Relaxed surfaces of V4Pt7Ru (Cmm2)

Miller indices refer to the conventional cell with roughly a = 5.4 Å, b = 7.5 Å, c = 8.2 Å. A slab's termination, or an adsorbate's site, needn't be the most stable one. Unless it was free, the lattice is the bulk crystal's, which may come from another functional.

A (110) slab (21 Pt, 3 Ru and 12 V atoms), relaxed in LDA with the first 12 atoms held:
36
Lattice="4.5939 0 0 0 8.2592 0 0 0 25.4618" pbc="T T F"
Pt 0.852 1.31 11.641
Pt 3.149 2.814 11.641
V 0.852 4.177 11.641
Ru 3.149 5.447 11.641
Pt 0.852 6.903 11.641
V 3.149 8.241 11.641
V 0.129 0.003 13.821
Pt 2.426 1.31 13.821
Pt 0.129 2.808 13.821
V 2.426 4.177 13.821
Pt 0.129 5.462 13.821
Pt 2.426 6.903 13.821
Pt 2.215 1.289 7.288
Pt 4.509 2.781 7.279
Pt 2.212 6.878 7.294
V 2.147 4.167 7.35
Ru 4.509 5.378 7.377
V 4.51 8.245 7.355
Pt 1.595 2.801 9.447
V 3.883 4.197 9.402
V 1.582 8.257 9.423
Pt 3.89 1.299 9.458
Pt 1.596 5.453 9.47
Pt 3.89 6.911 9.451
V 1.683 0.012 16.045
Pt 3.976 1.319 15.998
Pt 1.67 2.83 15.992
V 3.959 4.205 16.016
Pt 3.973 6.927 15.997
Ru 1.674 5.44 16.098
V 1.083 4.223 18.044
V 3.344 0.049 18.091
Pt 3.365 2.843 18.131
Pt 1.063 1.351 18.161
Pt 3.351 5.509 18.181
Pt 1.065 6.964 18.161

A (001) slab (14 Pt, 2 Ru and 8 V atoms), relaxed in LDA with the first 8 atoms held:
24
Lattice="4.5939 0 0 -1.445 4.3607 0 0 0 29.5813" pbc="T T F"
V 0 0 12.714
V 1.574 2.18 12.734
Pt 2.297 0 14.042
Pt -0.723 2.18 14.042
Pt 0 0 15.545
Pt 1.574 2.18 15.539
V 2.297 0 16.909
V -0.723 2.18 16.909
Pt 0 0 7.301
Pt 1.574 2.18 7.317
V 2.297 0 8.688
V -0.723 2.18 8.688
Ru 0 0 9.882
Pt 1.574 2.18 9.959
Pt 2.297 0 11.38
Pt -0.723 2.18 11.38
Ru 0 0 18.183
Pt 1.574 2.18 18.181
Pt 2.297 0 19.608
Pt -0.723 2.18 19.608
V 0 0 20.946
V 1.574 2.18 20.946
Pt 2.297 0 22.271
Pt -0.723 2.18 22.271

A (023) slab (35 Pt, 5 Ru and 20 V atoms), relaxed in LDA with the first 12 atoms held:
60
Lattice="5.3788 0 0 -2.6894 13.8944 0 0 0 23.5174" pbc="T T F"
V 2.689 2.984 11.746
Pt 1.345 5.271 11.708
Pt 4.034 5.271 11.708
Pt 0 12.231 11.725
Ru 2.689 12.223 11.714
Pt 1.345 0.691 11.777
Pt 4.034 0.691 11.777
V 0 2.996 11.763
Pt 0 7.662 11.81
Pt 2.689 7.659 11.805
V -1.345 9.971 11.799
V 1.345 9.971 11.799
Pt 2.689 4.346 7.249
Pt -1.346 11.276 7.244
Pt 1.346 11.276 7.244
Pt 1.342 6.739 7.31
Pt 4.036 6.739 7.31
Ru 0 4.434 7.365
Pt 0 13.667 7.368
Pt 2.689 13.675 7.361
V 0 9.07 7.509
V 2.689 9.065 7.502
V 1.376 2.095 7.55
V 4.003 2.095 7.55
V 0 5.957 9.42
Ru 2.69 1.358 9.478
V 2.69 5.998 9.491
Pt -1.345 8.268 9.535
Pt 1.345 8.268 9.535
Pt 0 1.321 9.564
Pt 1.342 3.707 9.555
Pt 4.036 3.707 9.555
Pt 0 10.676 9.58
Pt 2.69 10.682 9.576
V -1.361 12.977 9.581
V 1.361 12.977 9.581
Pt 1.345 2.232 13.946
Pt 4.034 2.232 13.946
Pt 0 4.645 13.966
Pt 2.689 4.635 13.978
Ru 0 9.167 14.028
Pt 2.689 9.189 13.956
Pt -1.346 11.564 13.952
Pt 1.346 11.564 13.952
V 2.689 13.849 13.991
V 0 13.85 13.99
V -1.342 6.93 14.057
V 1.341 6.93 14.057
V 1.367 3.872 16.004
V 4.011 3.872 16.004
V 0 10.751 15.991
V 2.689 10.808 16.008
Ru 2.689 6.195 16.093
Pt -1.348 13.129 16.149
Pt 1.348 13.129 16.149
Pt 0 6.151 16.188
Pt 0 1.641 16.288
Pt 2.689 1.637 16.283
Pt -1.353 8.529 16.261
Pt 1.353 8.529 16.261

A (011) slab (28 Pt, 4 Ru and 16 V atoms), relaxed in LDA with the first 20 atoms held:
48
Lattice="5.3788 0 0 0 11.122 0 0 0 25.1002" pbc="T T F"
Pt 0 4.579 10.511
Pt 2.689 4.584 10.515
Pt 1.345 2.22 10.891
Pt 4.034 2.22 10.891
V 2.689 0.002 11.398
V 0 11.109 11.384
Pt 1.345 8.868 11.871
Pt 4.034 8.868 11.871
Ru 2.689 6.54 12.279
Pt 0 6.55 12.289
V 1.345 4.349 12.811
V 4.034 4.349 12.811
Pt 0 2.089 13.281
Pt 2.689 2.085 13.277
Pt 1.345 10.848 13.657
Pt 4.034 10.848 13.657
V 0 8.63 14.164
V 2.689 8.614 14.15
Pt 1.345 6.373 14.637
Pt 4.034 6.373 14.637
V 1.227 9.285 7.548
V 4.152 9.285 7.548
Pt 0 7.027 7.817
Pt 2.689 7.086 7.792
Pt 1.347 4.684 8.09
Pt 4.032 4.684 8.09
V 0 2.597 8.747
V 2.689 2.585 8.755
Pt 1.336 0.351 8.866
Pt 4.043 0.351 8.866
Ru 0 9.165 9.535
Pt 2.689 9.154 9.602
V 1.375 6.878 10.083
V 4.004 6.878 10.083
Ru 0 4.031 15.105
Pt 2.689 4.047 15.051
V 1.362 1.801 15.567
V 4.017 1.801 15.567
Pt 0 10.668 16.041
Pt 2.689 10.603 16.119
Pt 1.351 8.314 16.461
Pt 4.028 8.314 16.461
V 0 6.031 16.765
V 2.689 6.063 16.788
Ru 2.689 1.68 17.507
Pt 1.35 3.988 17.455
Pt 4.029 3.988 17.455
Pt 0 1.672 17.695
